Relaxed structures: CdMg on amorphous HfO2

The learned potential PET-MAD made the oxide and the electrode by melting and quenching. DFT then relaxed the atoms toward forces of 0.1 eV/Å.

A periodic stack of oxide and electrode (Cd27Hf42Mg27O84), relaxed in r2SCAN:
180
Lattice="10.5 0 0 0 10.5 0 0 0 26.8668" pbc="T T T"
Hf 3.717 5.816 0.124
O 8.672 3.168 0.175
Hf 5.235 0.233 0.399
O 1.042 2.265 0.906
O 6.774 9.278 0.922
Hf 6.708 7.138 1.029
O 10.443 7.836 1.155
O 8.802 0.86 1.601
O 3.177 4.343 1.632
O 0.408 4.747 1.594
O 5.341 5.772 1.565
O 2.932 6.926 1.685
O 1.627 9.966 1.759
O 4.393 9.589 1.874
Hf 10.122 9.742 1.943
O 5.841 1.207 2.195
O 8.319 6.516 2.27
Hf 1.714 3.31 2.522
Hf 10.275 6.345 2.55
Hf 2.856 8.738 2.755
O 6.314 7.75 2.993
Hf 6.58 9.738 3.022
Hf 4.045 5.497 3.088
O 8.643 8.974 3.175
Hf 8.857 1.95 3.369
O 2.716 1.82 3.558
O 0.987 7.668 3.593
O 10.322 0.392 3.666
Hf 4.735 1.791 3.748
O 0.092 3.096 3.747
O 5.084 3.853 3.772
O 2.349 4.704 4.126
O 3.929 7.293 4.115
O 7.813 3.488 4.191
O 7.631 0.685 4.254
Hf 7.898 7.232 4.3
O 9.461 5.732 4.386
O 5.035 10.38 4.362
O 2.25 9.684 4.591
Hf 1.214 1.059 5.019
O 7.064 8.966 5.185
O 6.389 6.161 5.259
Hf 6.202 4.021 5.536
Hf 9.473 3.968 5.503
O 9.536 8.13 5.543
Hf 1.085 8.254 5.506
Hf 8.929 10.121 5.541
O 9.65 1.83 5.569
O 5.533 2.05 5.65
Hf 4.525 7.056 5.967
O 2.031 2.522 6.219
Hf 2.346 4.593 6.168
Hf 5.886 10.394 6.244
O 4.383 4.962 6.268
O 2.415 6.849 6.287
O 0.449 10.125 6.272
O 7.877 4.043 6.733
O 0.394 4.817 6.679
O 4.817 8.806 6.781
O 7.763 0.001 7.12
Mg 2.116 2.15 8.202
Mg 7.912 3.48 8.632
Mg 0.407 5.095 8.678
Mg 7.552 0.121 9.101
Mg 5.105 2.022 9.315
Cd 4.513 9.631 9.442
Cd 3.208 4.47 9.453
Cd 10.481 2.743 10.244
Cd 8.716 5.412 10.58
Cd 2.382 0.857 10.691
Cd 6.398 7.716 10.69
Mg 5.8 4.699 10.909
Cd 3.659 6.813 11.157
Cd 7.569 2.385 11.282
Cd 9.699 0.266 11.424
Cd 1.511 8.738 11.47
Mg 9.131 8.037 11.624
Mg 1.006 5.762 11.766
Mg 6.494 10.285 12.066
Cd 4.662 2.207 12.296
Cd 1.82 2.925 12.674
Cd 9.521 3.776 13.035
Cd 7.398 6.057 13.134
Mg 3.326 10.298 13.337
Cd 5.186 8.01 13.41
Mg 4.204 5.07 13.562
Cd 8.462 1.028 13.938
Mg 2.437 7.429 13.889
Mg 0.312 9.754 13.96
Mg 6.649 3.388 14.1
Cd 10.102 6.894 14.098
Mg 7.866 8.712 14.342
Cd 5.723 0.642 14.762
Mg 1.296 4.771 14.865
Mg 3.444 2.48 14.97
Cd 0.208 2.137 15.258
Cd 8.746 4.742 15.671
Mg 6.256 6.436 15.751
Cd 2.069 0.21 16.075
Mg 4.16 8.808 16.099
Cd 3.477 5.968 16.302
Mg 1.222 7.833 16.64
Mg 7.802 2.043 16.695
Cd 5.319 3.796 16.814
Mg 9.685 10.133 16.815
Cd 8.89 7.357 16.887
Cd 6.807 9.474 16.892
Mg 4.772 0.97 17.706
Cd 2.396 3.308 17.677
Mg 10.269 5.004 18.223
Cd 10.485 1.892 18.312
Mg 1.963 10.045 18.911
Mg 4.46 8.102 19.313
Mg 7.858 8.581 19.373
O 5.328 1.516 19.691
Hf 4.141 3.1 20.086
O 8.242 10.396 20.243
O 10.454 5.196 20.287
O 5.961 9.036 20.361
Hf 1.119 3.514 20.663
O 7.743 7.012 20.652
O 2.855 4.663 20.757
O 4.862 6.831 20.824
Hf 6.399 0.398 20.936
Hf 10.03 0.243 21.009
O 2.83 2.116 21.227
O 10.179 2.211 21.401
O 5.338 4.096 21.519
O 1.513 10.175 21.482
Hf 9.239 6.109 21.59
O 9.883 8.577 21.745
Hf 6.313 7.76 21.962
Hf 3.935 5.648 22.108
O 7.218 1.731 22.263
O 8.553 4.329 22.266
O 4.933 0.518 22.477
Hf 1.305 8.34 22.486
Hf 2.976 0.613 22.614
O 2.222 6.563 22.658
Hf 6.76 3.585 22.801
O 0.96 3.739 22.847
O 7.031 9.584 22.783
O 9.663 0.45 23.053
O 7.93 7.154 23.239
O 10.338 6.391 23.293
O 3.018 9.165 23.281
Hf 9.805 2.55 23.407
O 4.948 7.212 23.431
Hf 8.924 9.057 23.723
O 3.428 4.496 23.785
Hf 6.454 0.713 24.126
Hf 1.403 5.259 24.14
O 5.449 2.585 24.221
O 0.496 8.864 24.19
O 2.508 1.407 24.406
O 6.996 4.833 24.37
O 7.981 2.399 24.534
O 9.849 4.242 24.717
Hf 8.719 6.047 24.853
Hf 3.997 8.304 24.905
O 8.031 10.309 25.067
Hf 3.685 3.014 25.152
O 5.146 10.001 25.261
O 0.027 1.888 25.438
O 2.556 6.822 25.478
O 9.086 7.933 25.469
O 2.044 4.089 25.867
Hf 6.889 3.722 26.028
O 0.191 6.003 25.961
O 2.374 9.333 26.043
Hf 0.631 8.032 26.104
O 4.898 4.165 26.339
Hf 1.692 0.713 26.385
Hf 8.772 1.138 26.403
O 6.611 1.54 26.42
O 5.028 7.301 26.418
Hf 0.091 3.837 26.626
O 7.615 5.688 26.599
O 10.33 10.146 26.728
O 3.604 1.444 26.767

A periodic stack of oxide and electrode (Cd27Hf42Mg27O84), relaxed in r2SCAN:
180
Lattice="10.5 0 0 0 10.5 0 0 0 26.2358" pbc="T T T"
Hf 7.259 0.07 0.232
O 0.492 0.677 0.169
O 6.466 8.74 0.186
Hf 5.146 2.963 0.324
O 9.12 7.83 0.265
O 4.396 1.004 0.428
O 6.963 1.99 0.806
Hf 2.322 7.239 0.885
O 0.889 5.599 1.035
O 3.602 8.879 1.02
O 8.793 10.28 1.487
O 6.75 6.702 1.765
O 3.851 2.97 1.876
O 9.545 3.217 1.926
O 5.992 4.098 1.946
O 3.941 6.438 1.866
Hf 5.304 8.231 1.87
O 2.165 0.642 1.951
Hf 10.483 1.202 2.062
Hf 9.659 8.336 2.183
O 1.196 8.043 2.332
O 5.965 10.174 2.252
Hf 4.05 0.938 2.568
Hf 7.492 2.947 2.735
O 9.297 6.313 2.695
Hf 0.066 4.739 2.8
Hf 4.185 4.743 2.864
O 2.16 4.614 3.342
O 0.016 10.095 3.285
O 8.088 8.46 3.43
O 8.698 1.401 3.53
O 3.637 9.732 3.733
O 6.136 1.75 3.835
O 0.678 2.277 3.782
Hf 7.341 6.455 3.758
O 5.642 7.809 3.864
Hf 7.398 10.347 3.868
O 7.995 4.442 3.99
Hf 1.672 9.147 4.088
O 3.524 2.013 4.339
O 5.358 5.259 4.407
O 0.204 7.67 4.629
O 0.16 4.803 4.982
Hf 2.061 3.21 5.064
O 2.758 7.703 5.127
Hf 10.113 1.153 5.252
O 6.08 10.08 5.324
Hf 4.587 8.645 5.425
O 8.746 10.084 5.495
O 8.279 6.691 5.571
Hf 4.98 1.306 5.744
Hf 1.35 6.356 5.735
O 0.888 9.987 5.77
O 8.963 2.538 6.048
O 2.804 4.933 6.016
Hf 8.649 4.437 6.106
Hf 9.409 8.284 6.15
O 1.227 1.995 6.344
Hf 4.897 5.086 6.424
O 3.755 10.365 6.402
O 4.59 3.062 6.548
O 5.05 7.169 6.687
O 6.804 4.419 6.803
O 0.415 7.215 7.197
Mg 1.988 0.339 7.263
Mg 6.069 3.019 8.189
Mg 5.312 7.543 8.644
Cd 6.022 0.234 8.832
Cd 8.004 8.602 8.855
Cd 9.5 4.439 8.955
Mg 10.474 7.274 9.155
Cd 4.473 4.962 9.534
Cd 1.141 9.916 9.877
Cd 3.609 2.005 10.01
Cd 2.846 7.179 10.16
Mg 0.486 2.276 10.317
Cd 7.276 5.89 10.442
Cd 8.072 2.984 11.207
Cd 3.74 9.666 11.284
Mg 6.312 8.604 11.351
Mg 2.373 4.559 11.56
Mg 9.92 5.307 11.715
Cd 5.965 1.05 11.872
Mg 9.074 0.414 12.118
Cd 8.957 7.978 12.056
Mg 5.52 4.096 12.169
Mg 1.269 7.927 12.374
Cd 1.537 0.476 12.549
Mg 4.124 7.038 13.012
Cd 0.129 2.99 13.182
Cd 3.442 2.494 13.38
Cd 6.88 6.699 13.687
Mg 7.12 9.6 14.097
Cd 7.975 4.05 14.152
Mg 4.001 10.103 14.177
Cd 10.316 9.453 14.343
Mg 9.79 6.461 14.475
Mg 6.064 1.928 14.582
Mg 2.028 4.922 14.566
Mg 5.272 4.819 15.143
Cd 2.248 7.92 15.102
Mg 8.881 1.314 15.285
Mg 1.457 1.387 15.281
Mg 5.209 7.814 15.895
Cd 10.227 3.959 16.2
Cd 3.835 2.786 16.371
Cd 8.49 8.471 16.359
Cd 7.831 5.754 16.726
Cd 3.26 5.663 17.024
Cd 3.384 0.079 17.117
Mg 6.282 10.497 17.131
Cd 6.828 3.038 17.224
Mg 0.387 6.671 17.19
Cd 0.714 9.526 17.251
Mg 0.149 1.747 17.935
Mg 3.129 8.111 18.402
Mg 1.384 4.355 19.039
Mg 5.699 6.15 18.953
O 6.605 10.135 19.15
O 9.153 2.022 19.26
O 1.45 2.383 19.504
Hf 8.329 4.472 19.51
O 4.985 2.071 19.82
Hf 3.154 1.258 19.916
Hf 7.267 1.436 19.858
O 4.473 7.609 20.003
O 4.813 4.98 20.325
O 7.391 6.123 20.262
O 10.114 4.179 20.57
Hf 5.415 9.413 20.624
O 0.687 0.115 20.689
O 7.158 3.351 20.713
O 1.96 5.306 20.676
O 3.625 10.099 20.835
Hf 10.406 1.949 20.918
O 9.768 7.14 21.042
Hf 3.585 6.245 21.298
Hf 5.176 3.345 21.407
O 6.225 0.59 21.587
O 8.689 1.115 21.609
Hf 0.21 8.932 21.584
O 3.353 2.278 21.795
Hf 0.338 5.645 21.88
O 1.745 7.543 21.957
Hf 7.821 6.976 22.079
O 6.176 8.37 22.219
O 8.907 8.839 22.565
O 3.864 4.566 22.652
O 8.903 5.305 22.723
O 0.673 2.224 22.781
O 6.352 5.574 23.054
Hf 7.389 1.065 23.171
O 6.278 2.791 23.207
O 4.015 7.134 23.191
O 1.312 4.725 23.443
Hf 2.504 3.002 23.469
O 0.697 9.501 23.491
Hf 7.692 4.224 23.94
Hf 2.2 7.958 23.979
O 8.687 2.472 24.065
O 0.18 6.954 24.071
Hf 5.523 8.582 24.229
O 7.678 7.639 24.316
Hf 4.651 5.393 24.354
O 6.304 10.463 24.503
O 2.217 1.324 24.627
Hf 0.003 1.542 24.625
Hf 9.542 8.619 24.555
O 3.643 9.32 24.561
O 8.818 0.07 24.904
O 3.838 3.616 25.085
Hf 0.404 5.219 25.305
O 2.562 6.311 25.268
O 0.473 3.27 25.417
O 5.362 6.933 25.448
O 6.292 4.56 25.492
O 8.82 5.223 25.458
O 1.427 8.664 25.845
Hf 2.558 0.002 26.13
Hf 7.377 6.601 26.095

A periodic stack of oxide and electrode (Cd27Hf42Mg27O84), relaxed in r2SCAN:
180
Lattice="10.5 0 0 0 10.5 0 0 0 26.2178" pbc="T T T"
Hf 4.564 3.374 0.041
Hf 1.156 4.285 0.03
Hf 3.003 10.209 0.144
Hf 8.609 7.039 0.183
O 1.472 1.115 0.265
O 6.806 0.862 0.376
O 2.227 5.968 0.885
O 10.111 5.87 0.967
O 9.82 8.578 1.02
O 7.552 5.485 1.119
Hf 6.215 9.501 1.054
O 4.755 5.649 1.158
O 2.981 3.528 1.374
Hf 1.079 7.623 1.507
O 8.526 2.546 1.562
O 4.286 0.17 1.737
Hf 0.064 1.491 1.667
O 5.432 2.725 1.739
O 0.284 3.526 1.731
O 7.52 7.904 1.811
O 2.062 9.405 1.804
Hf 8.996 4.523 2.22
O 5.039 8.253 2.227
Hf 6.127 6.465 2.37
Hf 6.896 1.695 2.617
O 7.358 10.238 2.631
Hf 3.229 5.211 2.841
O 1.655 1.61 2.917
Hf 3.721 1.922 2.936
Hf 8.998 8.96 2.993
O 2.612 7.257 3.086
O 10.041 0.187 3.164
O 0.013 7.584 3.255
Hf 3.478 9.152 3.339
O 7.329 5.42 3.651
O 5.447 1.205 3.913
O 4.162 3.624 3.863
O 9.739 4.991 3.942
O 4.839 6.01 3.917
O 7.421 2.918 4.127
O 1.828 5.166 4.294
O 3.268 0.466 4.407
O 1.639 9.214 4.647
O 8.315 8.183 4.743
Hf 1.113 0.752 4.755
O 10.045 2.264 4.938
Hf 1.395 7.209 4.897
Hf 5.872 4.279 4.962
O 4.68 8.721 5.006
Hf 8.559 6.179 5.246
O 1.965 2.538 5.503
Hf 0.432 4.083 5.466
Hf 5.085 0.181 5.681
O 7.1 0.52 5.879
O 10.438 6.431 5.939
Hf 8.292 2.216 6.008
O 6.637 5.917 6.066
O 8.926 4.288 6.302
O 4.308 4.795 6.293
Hf 4.742 7.006 6.299
O 2.755 7.162 6.403
Mg 8.166 9.411 6.424
O 6.545 3.234 6.607
O 4.351 1.7 6.725
Hf 3.139 3.328 6.96
O 1.367 4.298 7.245
Cd 0.026 0.325 7.746
Mg 7.458 4.649 7.8
Mg 5.79 1.946 8.146
Mg 2.375 7.511 8.389
Cd 7.697 7.603 8.535
Mg 5.262 9.18 8.611
Mg 0.813 3.954 9.075
Cd 8.659 2.181 9.171
Cd 2.638 10.482 9.171
Cd 4.875 6.357 9.357
Cd 10.14 6.648 9.778
Cd 3.454 2.994 10.108
Mg 8.57 9.836 10.385
Cd 6.315 3.235 10.617
Cd 7.464 5.707 10.728
Mg 0.394 1.398 10.778
Mg 5.491 0.474 11.028
Cd 2.097 5.815 10.99
Cd 6.284 8.245 11.229
Mg 0.978 8.742 11.167
Mg 9.683 4.153 11.472
Cd 8.218 1.71 12.067
Mg 4.746 5.247 12.06
Cd 3.604 8.078 12.069
Cd 2.608 0.438 12.17
Cd 9.018 7.556 12.309
Mg 1.982 3.462 12.763
Cd 4.655 2.353 12.978
Cd 10.148 10.374 13.3
Cd 7.389 9.734 13.371
Mg 7.781 4.98 13.73
Mg 0.339 5.926 13.709
Mg 4.645 10.15 13.884
Mg 5.86 7.319 14.015
Cd 9.886 3.072 14.209
Cd 3.032 6.236 14.313
Mg 7.002 1.772 14.637
Mg 1.881 8.844 14.554
Cd 1.539 1.31 14.939
Cd 5.122 4.448 14.897
Mg 8.993 8.092 15.238
Mg 1.787 4.11 15.928
Mg 4.214 1.863 16.038
Cd 6.353 9.588 16.141
Cd 9.611 5.427 16.42
Cd 9.541 1.663 16.788
Cd 7.313 3.727 16.77
Cd 6.785 6.697 16.868
Mg 1.425 6.871 17.473
Mg 1.252 10.333 17.636
Mg 4.295 4.936 17.746
Mg 4.221 8.106 17.736
Mg 8.792 2.768 19.306
O 0.905 6.935 19.506
O 4.779 4.486 19.657
O 1.236 10.344 19.709
O 4.216 8.369 19.755
O 1.477 3.119 19.966
O 9.455 4.601 20.045
O 6.781 6.718 20.084
Hf 0.981 5.012 20.272
Hf 4.666 6.431 20.443
O 7.072 2.958 20.603
Hf 0.756 8.532 20.621
O 9.336 8.944 20.562
Hf 0.866 1.495 20.813
Hf 7.728 5.077 20.94
O 9.386 1.632 21.003
O 6.577 10.301 20.964
O 3.965 1.242 21.126
Hf 4.96 3.142 21.117
Hf 7.552 8.365 21.099
Hf 4.401 9.726 21.214
O 2.877 5.734 21.293
Hf 7.503 1.348 21.917
O 2.451 9.174 21.904
O 5.787 5.021 22.013
O 8.419 6.734 22.001
O 5.455 7.985 22.014
O 0.626 4.812 22.254
O 0.503 7.526 22.421
O 3.612 3.438 22.627
O 1.566 1.63 22.656
O 5.849 2.153 22.757
O 8.255 4.385 22.825
O 7.635 9.139 23.093
Hf 2.466 5.024 23.236
O 4.746 10.173 23.236
Hf 3.668 1.484 23.393
Hf 9.791 6.034 23.391
O 0.111 10.127 23.638
Hf 1.635 8.624 23.719
O 3.008 6.998 23.817
O 8.247 1.166 23.856
Hf 6.628 4.981 23.933
Hf 5.842 8.622 23.953
O 2.446 0.025 24.397
Hf 0.686 1.499 24.582
O 5.637 6.697 24.608
Hf 8.953 9.665 24.599
O 1.96 3.106 24.739
O 0.89 5.528 24.661
O 9.804 7.805 24.707
O 8.216 5.898 24.765
O 3.815 4.856 25.008
O 6.5 3.53 25.312
O 4.181 1.644 25.398
O 9.97 3.032 25.419
O 7.306 8.753 25.629
Hf 8.054 2.131 25.656
Hf 3.769 6.783 25.722
O 2.12 8.3 25.81
O 4.67 8.905 25.772
O 9.526 0.592 26.015

A periodic stack of oxide and electrode (Cd27Hf42Mg27O84), relaxed in r2SCAN:
180
Lattice="10.5 0 0 0 10.5 0 0 0 26.3542" pbc="T T T"
Hf 6.084 4.4 0.028
Hf 0.271 6.826 0.035
O 9.23 0.655 0.068
Hf 3.055 2.187 0.117
O 9.075 8.563 0.133
O 4.361 0.555 0.368
O 1.021 1.887 0.367
O 8.729 3.354 0.646
Hf 3.53 7.302 0.744
Hf 7.425 7.353 0.804
O 0.605 4.733 0.877
O 7.066 10.37 1.17
O 9.229 6.37 1.282
O 5.843 2.949 1.401
O 0.768 9.871 1.53
O 1.662 6.885 1.566
O 5.509 7.848 1.601
Hf 7.58 1.889 1.748
O 6.823 5.524 1.67
O 3.088 3.257 1.766
O 3.966 5.657 1.93
O 3.254 8.906 1.966
Hf 9.287 9.666 1.984
Hf 5.053 9.989 2.044
Hf 9.297 4.617 2.257
Hf 2.038 5.02 2.529
O 7.975 8.213 2.592
O 3.351 0.803 2.893
O 8.918 0.873 2.91
O 6.019 1.12 3.108
O 8.034 3.298 3.12
O 0.443 3.68 3.064
Hf 4.5 2.603 3.29
Hf 5.525 5.966 3.267
Hf 1.947 9.885 3.272
O 10.105 9.182 3.828
O 5.01 9.438 4.005
O 5.79 4.164 4.058
O 8.922 5.651 4.092
O 2.958 3.801 4.232
O 1.27 5.811 4.289
O 0.986 0.85 4.369
O 3.878 6.418 4.397
Hf 8.271 7.819 4.517
Hf 1.144 2.796 4.682
O 6.361 7.152 4.726
Hf 9.355 0.576 4.942
Hf 7.748 3.578 5.131
O 2.377 8.902 5.147
O 7.785 9.657 5.088
Hf 5.994 0.313 5.194
O 4.634 1.82 5.213
O 9.709 2.661 5.207
O 7.548 1.614 5.349
Hf 4.383 8.115 5.486
Hf 10.287 5.549 5.781
Hf 2.812 5.413 5.86
O 9.646 7.503 5.996
O 1.208 4.067 6.251
O 8.575 4.775 6.55
Hf 0.779 8.585 6.509
O 5.33 9.487 6.606
O 10.197 10.274 6.625
Mg 4.941 2.895 6.833
O 1.296 6.538 6.862
O 3.738 6.933 6.94
Mg 7.242 4.757 7.987
Mg 9.522 0.209 8.488
Mg 5.897 9.724 8.461
Cd 7.104 1.857 8.648
Mg 2.544 6.848 8.597
Cd 4.336 4.595 8.829
Cd 4.126 1.536 9.382
Cd 0.485 8.531 9.645
Cd 9.652 3.061 9.758
Mg 5.81 7.088 10.208
Cd 1.701 4.249 10.255
Cd 3.355 9.113 10.342
Cd 8.105 8.798 10.352
Cd 1.217 0.791 10.57
Cd 6.913 4.347 10.688
Mg 9.48 6.027 10.825
Mg 5.673 10.371 11.372
Cd 8.372 0.997 11.511
Mg 4.198 5.045 11.794
Mg 1.793 7.116 12.011
Cd 3.325 2.238 12.051
Mg 10.047 9.267 12.678
Cd 8.988 3.651 12.752
Cd 4.516 7.842 12.876
Mg 6.137 2.849 13.015
Mg 6.966 6.079 12.961
Mg 2.525 10.038 13.067
Cd 1.71 4.431 13.249
Cd 0.494 1.602 13.251
Cd 7.252 8.98 13.423
Mg 9.946 6.089 13.926
Cd 5.113 0.332 14.082
Mg 8.29 1.047 14.392
Cd 1.2 8.118 14.826
Mg 2.968 2.021 14.895
Mg 4.62 4.788 14.913
Cd 7.754 4.63 15.298
Mg 0.096 3.379 15.55
Cd 6.032 7.203 15.581
Mg 8.883 8.341 15.677
Mg 0.571 0.225 15.779
Mg 3.643 9.239 15.917
Cd 6.086 2.274 16.005
Cd 6.563 9.899 16.501
Cd 3.517 6.535 17.078
Cd 9.745 5.809 17.154
Mg 8.691 1.641 17.307
Cd 3.735 3.231 17.326
Mg 0.975 8.107 17.743
Mg 6.218 4.703 17.781
Cd 1.217 2.008 18.091
Mg 1.728 4.846 18.766
Mg 6.257 0.37 19.112
O 8.141 1.381 19.191
O 7.236 4.495 19.539
O 0.242 8.783 19.552
Hf 10.123 0.163 19.807
O 5.514 2.061 20.219
Hf 3.478 2.32 20.175
O 3.287 4.304 20.192
O 0.81 5.432 20.453
Hf 7.441 2.729 20.561
O 5.933 9.537 20.634
O 8.315 7.613 20.747
Hf 10.342 7.182 20.825
O 5.404 6.474 20.926
O 3.181 0.386 20.999
Hf 7.234 5.86 21.025
O 8.613 10.319 21.124
O 9.482 2.689 21.214
O 2.905 7.615 21.156
Hf 3.642 5.733 21.488
Hf 4.093 9.18 21.463
O 0.482 0.455 21.587
Hf 0.409 4.08 21.915
O 1.947 2.699 21.963
O 9.321 5.541 22.05
Hf 7.365 9.003 21.964
O 7.084 4.226 22.22
O 7.252 1.716 22.418
O 0.427 7.844 22.525
Hf 9.291 1.156 22.665
Hf 2.083 0.909 22.86
O 4.463 4.199 22.879
O 1.919 5.386 22.906
O 7.181 6.911 23.014
O 5.5 9.044 23.138
O 2.909 9.438 23.179
O 4.189 1.318 23.296
O 3.952 6.708 23.407
Hf 5.774 2.639 23.479
O 8.363 9.939 23.593
Hf 2.01 7.635 23.684
O 9.704 3.346 23.758
Hf 8.323 5.092 23.86
O 0.264 0.91 24.06
Hf 5.665 7.253 24.385
Hf 3.298 4.831 24.458
Hf 4.45 10.306 24.745
O 6.246 0.9 24.841
O 7.04 3.659 24.758
O 9.945 5.508 25.043
O 2.516 0.584 25.063
O 1.961 3.467 25.068
O 0.963 8.542 25.254
O 4.505 3.299 25.404
O 7.235 6.074 25.449
O 2.187 6.362 25.432
O 4.012 8.416 25.417
Hf 7.718 10.188 25.477
O 6.572 8.574 25.602
O 4.744 5.853 25.731
Hf 0.013 3.427 25.75
Hf 0.657 0.015 25.881

A periodic stack of oxide and electrode (Cd27Hf42Mg27O84), relaxed in r2SCAN:
180
Lattice="10.5 0 0 0 10.5 0 0 0 26.642" pbc="T T T"
Hf 5.635 3.836 0.124
Hf 1.955 4.617 0.093
Hf 0.944 1.27 0.15
O 9.56 2.011 0.69
O 7.776 5.102 0.681
Hf 10.304 8.48 0.705
Hf 7.691 1.051 0.889
O 10.455 4.592 1.042
O 5.588 1.79 1.073
O 1.216 9.978 1.069
O 8.997 9.832 1.455
O 1.405 7.536 1.597
O 3.946 9.517 1.767
O 1.331 2.245 1.922
O 2.284 5.194 1.923
O 6.759 7.184 1.885
O 5.501 4.47 2.033
O 6.683 10.038 2.04
O 9.528 7.32 2.228
O 7.711 2.775 2.322
Hf 9.829 3.065 2.547
Hf 7.299 5.314 2.738
Hf 2.219 8.996 2.776
Hf 0.693 5.985 2.876
Hf 8.01 8.57 2.908
Hf 5.524 2.685 3.039
O 3.975 1.231 3.12
O 9.231 4.877 3.342
Hf 5.229 10.139 3.378
O 1.417 0.096 3.732
Hf 2.265 2.154 3.711
O 0.983 3.836 3.9
O 9.415 1.784 4.057
O 1.369 7.6 4.114
O 7.698 6.687 4.229
O 3.848 8.888 4.216
O 6.308 1.253 4.28
O 3.953 3.369 4.295
O 6.61 3.995 4.402
O 9.135 9.372 4.406
O 6.5 8.955 4.541
Hf 10.418 0.34 5.101
Hf 7.703 2.319 5.397
O 0.315 5.756 5.45
O 1.332 1.897 5.526
Hf 8.812 5.722 5.575
O 5.143 6.064 5.653
Hf 4.685 7.945 5.821
O 9.145 3.686 5.885
Hf 4.788 4.185 5.912
Hf 0.834 3.788 6.099
O 8.431 0.589 6.246
Hf 0.99 7.636 6.199
Hf 7.871 9.142 6.165
O 9.143 7.562 6.376
O 2.906 7.742 6.547
O 0.557 9.575 6.542
O 2.794 4.256 6.581
O 6.271 2.981 6.767
O 6.005 8.874 7.046
Mg 2.726 4.895 8.467
Mg 0.734 10.109 8.488
Mg 6.786 3.138 8.672
Cd 9.636 4.975 8.676
Cd 0.205 2.393 8.92
Mg 6.154 9.015 9.043
Cd 8.866 8.048 9.193
Cd 1.125 7.046 9.313
Cd 8.637 0.473 9.761
Cd 4.632 6.665 9.837
Cd 3.135 9.178 9.788
Mg 2.858 1.517 9.867
Cd 7.248 5.731 10.16
Mg 4.63 3.953 10.867
Mg 1.439 4.067 11.029
Mg 5.957 1.151 11.168
Cd 0.253 8.974 11.312
Mg 8.539 3.348 11.38
Mg 9.8 6.186 11.645
Mg 0.393 1.3 11.909
Mg 2.537 6.892 11.871
Cd 5.106 8.987 11.958
Mg 8.104 9.932 12.475
Cd 3.369 1.886 12.631
Cd 5.608 6.048 12.593
Cd 6.078 3.232 13.305
Mg 2.295 9.745 13.276
Cd 0.181 3.947 13.547
Mg 3.166 4.467 13.733
Cd 8.674 1.976 13.925
Cd 9.738 8.107 13.988
Mg 8.163 5.135 14.13
Mg 5.697 0.309 14.251
Cd 3.841 7.581 14.323
Cd 6.9 7.838 14.447
Mg 1.178 6.335 14.884
Mg 1.558 1.761 15.155
Cd 8.21 10.191 15.504
Cd 4.347 2.474 15.585
Mg 5.36 5.372 15.57
Cd 3.504 10.097 15.984
Cd 7.168 2.92 16.241
Mg 0.776 9.152 16.217
Mg 10.085 3.765 16.323
Cd 2.632 4.547 16.866
Cd 5.827 8.618 17.099
Cd 3.162 7.426 17.242
Cd 9.851 0.968 17.516
Mg 7.813 5.635 17.472
Cd 8.683 8.454 17.717
Mg 0.416 6.379 17.84
Mg 1.551 2.562 18.733
Mg 4.749 5.652 19.121
O 6.864 5.518 19.217
O 0.331 6.194 19.779
Mg 8.937 1.816 20.055
O 2.689 1.733 20.226
Hf 7.13 7.391 20.215
O 6.855 1.935 20.382
O 8.958 3.767 20.413
O 5.111 7.196 20.407
O 4.854 4.118 20.491
Hf 6.954 4.011 20.721
O 0.191 9.702 20.689
O 2.34 8.331 20.804
Hf 0.218 4.54 20.889
O 6.997 9.441 20.911
Hf 2.128 10.441 20.888
O 8.934 7.823 21.01
Hf 0.473 7.669 21.111
O 4.139 9.943 21.077
Hf 5.763 0.615 21.403
Hf 3.264 3.389 21.374
O 2.325 5.233 21.531
O 7.112 5.894 21.783
Hf 4.021 7.929 21.855
Hf 8.834 9.668 21.92
O 9.505 1.131 22.045
O 4.516 1.894 22.478
O 0.1 6.182 22.566
O 7.072 3.503 22.709
O 0.603 3.571 22.652
O 1.835 0.449 22.828
O 7.034 0.435 22.991
O 0.109 8.679 23.006
O 4.59 6.143 23.169
O 2.535 7.563 23.408
O 4.903 8.898 23.416
Hf 0.143 1.843 23.481
O 2.937 3.659 23.467
Hf 1.84 5.414 23.534
Hf 6.445 5.34 23.571
O 8.285 8.68 23.586
Hf 7.127 2.09 24.301
Hf 9.634 7.161 24.304
Hf 1.584 9.36 24.285
O 9.082 2.647 24.426
Hf 3.882 2.284 24.539
O 6.459 7.26 24.506
Hf 6.616 9.395 24.46
O 5.56 3.49 24.62
O 8.178 5.455 24.755
Hf 4.264 7.264 24.901
O 0.329 0.368 25.007
O 5.274 0.793 24.979
O 0.226 5.42 25.074
O 2.768 5.882 25.377
O 0.545 8.091 25.438
O 7.631 0.331 25.646
O 3.158 8.931 25.566
O 0.928 3.041 25.689
O 2.831 1.014 25.852
Hf 9.318 4.077 25.969
O 5.336 5.754 26.062
O 8.724 7.755 26.115
O 7.39 2.88 26.199
O 5.631 8.715 26.199
O 3.653 3.453 26.382
Hf 7.017 6.839 26.551
Hf 4.293 10.245 26.585
